Relaxed point defects in K2CdO2 (Pbcn)

Each is one defect in a periodic cell, named by the atoms that it adds and removes. Nearby atoms may have rearranged, and its site needn't be the most stable one. Unless it was free, the lattice is the bulk crystal's, which may come from another functional.

One Cd vacancy (Cd15K32O32, net moment 2 μB), relaxed in r2SCAN:
79
Lattice="0 12.3453 0 0 0 -12.3935 -9.9718 -18.518 18.5902" pbc="T T T"
Cd -0.054 9.421 -10.833
O -1.036 -1.851 -9.202
O -1.216 4.234 -8.919
Cd -0.128 2.853 -7.665
Cd -0.142 9.009 -7.738
K -1.623 -0.559 -6.947
K -1.623 5.582 -6.684
O -1.119 1.885 -5.974
O -1.088 8.058 -6.013
Cd -0.051 3.335 -4.636
Cd -0.053 9.537 -4.636
K -3.466 3.675 -3.8
K -3.486 -2.431 -3.745
K -1.577 0.623 -3.654
K -1.606 6.88 -3.632
O -4.106 -4.901 -2.956
O -4.067 1.198 -2.974
O -1.015 4.349 -2.952
O -1.037 -1.893 -2.922
Cd -5.079 -0.261 -1.555
Cd -4.999 -6.434 -1.521
K -3.51 2.466 -0.742
K -3.452 -3.8 -0.624
K -1.64 -0.8 -0.608
K -1.482 5.375 -0.511
O -1.032 1.65 -0.237
O -5.972 -11.074 -0.12
O -6.011 -4.974 -0.103
O -4.133 -1.32 0.102
O -0.961 7.925 0.107
O -3.989 -7.378 0.174
K -6.593 -8.603 0.667
K -6.611 -2.498 0.723
Cd -5.009 0.22 1.532
Cd -5.051 -5.932 1.59
K -1.478 0.894 2.343
K -3.525 3.685 2.41
K -3.489 -2.425 2.462
K -1.642 6.737 2.458
O -6.013 -7.423 2.997
O -6.003 -1.224 2.962
O -3.984 1.194 3.207
O -4.055 -4.928 3.264
K -8.454 -12.933 3.615
K -6.56 -9.899 3.742
K -6.583 -3.67 3.83
K -8.455 -6.733 3.872
Cd -5.028 -0.232 4.641
Cd -5.05 -6.405 4.676
K -3.498 2.503 5.486
K -3.517 -3.727 5.575
O -8.866 -14.284 5.844
O -6.026 -11.102 6.052
O -9.045 -8.022 6.127
O -6.094 -4.978 6.11
O -4.065 -1.249 6.319
O -4.077 -7.397 6.355
K -8.438 -11.783 6.862
K -6.592 -8.597 6.856
K -6.554 -2.485 6.905
K -8.602 -5.272 6.975
Cd -5.028 0.241 7.727
Cd -5.069 -5.953 7.785
O -6.091 -1.205 9.143
O -9.117 -10.592 9.211
O -5.945 -7.494 9.216
O -9.049 -4.524 9.556
K -8.597 -13.142 9.831
K -6.626 -9.973 9.941
K -8.438 -6.975 9.924
K -6.571 -3.707 10.058
O -9.043 -8.064 12.241
O -9.059 -14.171 12.268
K -8.471 -11.641 12.954
K -8.501 -5.548 12.97
O -8.964 -16.637 15.292
O -8.989 -10.459 15.332
Cd -9.953 -15.664 16.983
Cd -9.935 -9.509 17.057
